Relaxed structures from a DFT study of interstitial H in amorphous Ga2O3

They can include metastable forms and reference structures, such as a clean host or a free molecule. Learned potentials proposed many of the starting structures, and made any amorphous part.

A periodic cell (72 Ga, 1 H and 108 O atoms, charge -1), relaxed in HSE06:
181
Lattice="12.8758 0 0 0 12.8758 0 0 0 12.8758" pbc="T T T"
O 0.033 2.987 0.045
Ga 1.143 7.535 0.045
O 2.681 8.651 0.092
Ga 11.022 9.399 0.086
O 1.717 0.716 0.239
O 2.943 3.416 0.176
O 7.798 6.259 0.351
O 1.195 10.939 0.414
Ga 11.319 2.146 0.718
O 2.587 6.259 0.655
O 12.552 8.513 0.732
Ga 1.52 2.396 0.906
Ga 4.725 3.152 0.943
O 8.194 12.051 1.031
O 11.998 0.388 1.057
O 4.675 1.277 1.181
O 10.781 4.323 1.217
Ga 6.683 10.761 1.226
O 6.275 4.217 1.348
H 4.937 8.954 1.442
O 4.926 9.929 1.419
O 9.551 2.031 1.474
Ga 12.227 5.417 1.496
O 7.601 9.061 1.514
Ga 6.951 7.329 1.575
O 5.096 7.437 1.576
O 10.514 9.473 1.888
Ga 2.657 5.171 2.123
Ga 8.794 0.482 2.169
Ga 1.332 10.76 2.223
O 3.841 3.755 2.527
O 0.822 4.838 2.477
O 11.464 6.722 2.56
Ga 11.99 8.498 2.577
O 5.832 11.768 2.581
Ga 5.576 0.65 2.697
O 11.767 2.312 2.658
O 1.568 2.346 2.764
Ga 8.962 9.322 2.815
O 2.78 11.591 2.835
Ga 11.92 0.268 2.935
O 7.259 1.39 2.851
Ga 7.041 4.614 2.949
Ga 10.036 3.174 3.021
O 0.946 9.003 2.952
O 8.868 4.682 3.07
Ga 4.305 10.687 3.073
O 6.643 6.403 3.233
O 12.796 11.471 3.243
O 10.116 12.832 3.37
Ga 0.128 3.388 3.546
O 3.366 6.24 3.481
Ga 4.868 7.354 3.53
O 8.964 7.572 3.563
Ga 10.132 6 3.655
O 8.191 10.66 3.683
Ga 3.164 2.504 3.817
O 3.749 8.911 3.834
O 11.239 4.386 4.033
O 4.451 1.139 4.065
O 6.407 3.611 4.351
Ga 2.042 8.523 4.365
O 11.431 9.067 4.382
O 9.301 2.223 4.542
Ga 7.464 2.051 4.65
O 6.102 8.405 4.587
O 12.193 0.875 4.734
Ga 12.574 10.447 4.816
Ga 7.601 7.324 4.881
O 4.546 11.2 4.942
Ga 10.339 0.714 5.173
O 2.233 1.392 5.153
O 3.079 3.832 5.246
Ga 7.856 11.464 5.218
O 6.969 0.299 5.28
O 0.407 3.81 5.334
Ga 3.164 5.661 5.277
O 10.717 6.426 5.399
O 1.82 7.008 5.384
Ga 3.571 12.821 5.37
O 4.974 6.068 5.63
O 1.224 9.641 5.604
Ga 5.286 9.696 5.69
O 7.714 5.649 5.839
Ga 10.464 8.222 5.752
Ga 11.82 4.906 5.854
Ga 0.531 0.183 6.006
Ga 6.181 4.524 6.015
O 9.364 12.115 6.044
O 8.647 8.382 6.076
O 12.085 11.599 6.145
Ga 1.7 2.819 6.225
O 2.086 12.021 6.183
O 6.864 10.444 6.433
O 6.869 2.659 6.618
Ga 6.295 0.804 6.911
O 10.354 1.357 6.99
O 4.51 8.696 7.032
O 4.53 0.423 7.066
O 0.533 1.58 7.2
O 12.782 5.974 7.205
Ga 1.343 7.094 7.197
O 11.181 9.095 7.196
Ga 1.907 10.405 7.221
O 11.029 4.145 7.425
O 2.919 6.065 7.438
Ga 5.002 6.898 7.458
Ga 8.243 6.043 7.62
Ga 7.541 9.079 7.574
O 6.865 7.313 7.709
Ga 9.333 12.874 7.742
O 5.216 4.841 7.775
O 2.382 3.14 7.915
Ga 11.683 10.809 7.856
O 7.662 0.645 8.13
Ga 11.003 2.496 8.243
O 9.857 6.595 8.213
O 1.407 8.638 8.178
O 0.575 11.253 8.229
O 3.474 10.764 8.25
Ga 7.79 2.647 8.375
Ga 3.382 4.562 8.351
O 7.711 4.536 8.532
Ga 11.486 5.627 8.546
Ga 3.878 12.54 8.652
Ga 10.525 8.401 8.841
O 10.542 12 8.781
Ga 1.254 1.949 8.931
O 8.876 9.155 8.862
Ga 4.587 9.327 8.942
O 6.418 9.855 9.056
O 2.25 0.351 9.275
O 9.384 2.37 9.308
O 4.69 7.432 9.3
O 6.212 2.613 9.426
O 12.302 2.167 9.461
Ga 5.981 4.455 9.495
O 11.834 7.281 9.489
O 11.682 9.836 9.614
Ga 0.46 8.918 9.816
Ga 1.041 11.935 9.846
O 5.245 12.613 9.898
O 4.004 4.383 10.044
O 12.156 4.837 10.178
Ga 7.824 9.66 10.326
O 1.544 2.947 10.529
O 1.51 10.33 10.604
Ga 10.699 11.744 10.703
O 4.248 9.716 10.769
O 8.846 11.068 10.819
Ga 5.761 1.583 10.896
O 6.433 5.543 10.898
O 12.631 12.651 10.89
Ga 12.591 3.199 11.02
Ga 5.533 7.22 10.961
O 0.734 7.643 11.112
O 7.269 8.085 11.143
Ga 5.156 11.249 11.145
Ga 9.114 1.992 11.15
Ga 3.223 3.203 11.229
Ga 12.065 6.43 11.165
O 3.937 1.469 11.287
O 7.406 1.04 11.479
O 9.848 0.349 11.606
O 10.163 6.028 11.632
O 10.775 2.843 11.795
O 9.862 8.629 11.839
Ga 8.751 7.239 11.948
O 8.394 3.644 11.964
Ga 8.19 12.298 12.039
O 5.51 3.235 12.074
Ga 2.626 10.223 12.067
O 6.618 11.086 12.206
O 11.377 11.024 12.308
O 3.769 11.675 12.328
Ga 6.857 4.518 12.443
Ga 9.962 4.423 12.455
Ga 12.857 12.205 12.692
Ga 3.466 0.494 12.82
O 12.851 5.98 12.793
Ga 4.006 7.308 12.873

A periodic cell (72 Ga and 108 O atoms), relaxed in r2SCAN:
180
Lattice="12.8758 0 0 0 12.8758 0 0 0 12.8758" pbc="T T T"
O 0.038 2.979 0.041
Ga 11.021 9.485 0.023
Ga 1.179 7.546 0.063
O 1.768 0.744 0.172
O 2.932 3.526 0.185
O 2.547 8.867 0.169
O 7.822 6.329 0.352
O 0.972 11.058 0.477
O 12.489 8.492 0.626
Ga 11.284 2.252 0.743
Ga 1.543 2.407 0.898
Ga 4.742 3.198 0.956
O 8.222 12.026 1.023
O 11.955 0.477 1.076
O 4.724 1.288 1.091
O 2.514 6.669 1.114
O 10.815 4.339 1.202
Ga 6.642 10.651 1.167
O 6.336 4.201 1.372
Ga 3.767 8.207 1.359
O 4.923 9.714 1.372
O 9.524 2.068 1.505
Ga 12.288 5.409 1.47
O 7.644 9.036 1.496
Ga 6.945 7.34 1.639
O 5.146 7.044 1.662
O 10.52 9.535 1.837
Ga 8.816 0.464 2.152
Ga 2.664 5.17 2.152
Ga 1.273 10.838 2.269
O 3.847 3.712 2.534
O 0.839 4.778 2.478
O 11.514 6.719 2.535
Ga 11.962 8.512 2.498
O 5.814 11.717 2.469
Ga 5.578 0.608 2.62
O 11.758 2.341 2.688
O 2.824 11.587 2.678
O 7.257 1.339 2.844
O 1.564 2.282 2.761
Ga 8.994 9.355 2.809
O 0.879 9.055 2.893
Ga 4.321 10.62 2.932
Ga 11.915 0.339 2.962
Ga 7.109 4.558 2.967
Ga 10.041 3.163 3.089
O 8.925 4.685 3.079
O 6.778 6.346 3.33
O 12.802 11.556 3.304
O 3.611 8.695 3.377
O 10.118 12.844 3.398
Ga 0.152 3.371 3.583
O 3.405 6.085 3.589
O 9.028 7.599 3.55
Ga 10.191 6.009 3.651
Ga 4.97 7.077 3.691
O 8.164 10.666 3.669
Ga 3.168 2.445 3.808
O 4.452 1.058 4.014
O 11.273 4.388 4.074
Ga 1.991 8.454 4.265
O 11.402 9.093 4.333
O 6.43 3.568 4.364
Ga 7.46 2 4.628
O 9.291 2.226 4.585
O 6.095 8.369 4.559
O 12.199 0.934 4.771
Ga 12.565 10.437 4.812
O 4.474 11.057 4.82
Ga 7.668 7.297 4.87
O 2.227 1.321 5.141
Ga 10.356 0.727 5.215
Ga 7.905 11.494 5.205
O 6.963 0.297 5.309
O 3.149 3.727 5.285
Ga 3.102 5.566 5.347
O 1.747 6.974 5.315
Ga 3.592 12.754 5.333
O 0.47 3.819 5.364
O 10.729 6.438 5.408
O 1.25 9.61 5.532
O 4.999 6.046 5.577
Ga 5.386 9.715 5.646
Ga 10.494 8.236 5.73
Ga 11.838 4.901 5.87
O 7.741 5.627 5.892
Ga 0.567 0.166 5.991
Ga 6.219 4.471 6.038
O 8.666 8.393 6.056
O 12.097 11.604 6.134
O 9.386 12.119 6.079
Ga 1.732 2.76 6.242
O 2.121 11.965 6.171
O 6.9 10.478 6.413
O 6.856 2.678 6.691
O 4.528 8.688 6.914
O 4.545 0.334 7.048
Ga 6.3 0.8 6.956
O 10.329 1.384 7.016
Ga 1.315 7.097 7.136
O 0.554 1.542 7.217
O 12.772 5.969 7.213
O 11.246 9.088 7.17
Ga 1.917 10.352 7.184
O 2.865 5.99 7.314
Ga 5.071 6.888 7.347
O 10.999 4.168 7.433
Ga 7.61 9.092 7.538
Ga 8.267 6.041 7.666
O 6.901 7.329 7.743
Ga 9.312 0.023 7.776
O 5.221 4.87 7.763
O 2.417 3.092 7.934
Ga 11.705 10.819 7.85
O 1.447 8.621 8.142
O 7.644 0.667 8.198
O 0.61 11.238 8.203
Ga 10.979 2.523 8.263
Ga 3.383 4.552 8.318
O 9.871 6.625 8.268
O 3.457 10.702 8.284
Ga 7.749 2.712 8.442
Ga 11.492 5.632 8.567
O 7.681 4.617 8.675
Ga 3.886 12.495 8.671
Ga 10.587 8.415 8.837
Ga 4.61 9.314 8.798
O 8.97 9.257 8.798
O 10.591 12.049 8.767
Ga 1.254 1.936 8.949
O 6.472 9.776 8.977
O 4.601 7.386 9.127
O 2.271 0.343 9.289
O 9.363 2.425 9.332
O 12.29 2.187 9.466
O 6.183 2.71 9.496
O 11.905 7.295 9.493
Ga 5.915 4.578 9.57
O 11.741 9.837 9.597
Ga 0.507 8.893 9.795
Ga 1.041 11.937 9.819
O 5.212 12.4 9.912
O 3.96 4.439 10.03
O 12.15 4.849 10.192
Ga 7.943 9.755 10.267
O 1.537 2.939 10.545
Ga 5.709 7.595 10.58
O 1.573 10.341 10.586
O 8.798 11.269 10.698
Ga 10.669 11.887 10.67
O 4.652 9.287 10.79
O 12.633 12.711 10.842
Ga 5.805 1.777 11.035
Ga 12.583 3.211 11.029
O 6.172 5.794 10.986
O 0.838 7.641 11.106
O 7.381 8.177 11.085
Ga 5.152 11.046 11.149
Ga 9.1 2.095 11.182
Ga 3.204 3.259 11.232
Ga 12.161 6.445 11.177
O 3.988 1.523 11.25
O 9.848 0.452 11.637
O 7.409 1.141 11.569
O 10.254 6.17 11.728
O 10.743 2.934 11.804
O 9.795 8.816 11.764
O 8.354 3.825 11.904
Ga 8.813 7.347 12.002
O 5.49 3.401 12.077
Ga 8.174 12.361 12.062
Ga 2.321 10.431 12.242
O 6.632 11.078 12.202
O 3.723 11.612 12.237
O 11.304 11.132 12.265
Ga 9.951 4.527 12.461
Ga 6.833 4.718 12.478
Ga 3.514 0.483 12.734
Ga 12.734 12.35 12.662
O 0.111 5.923 12.772
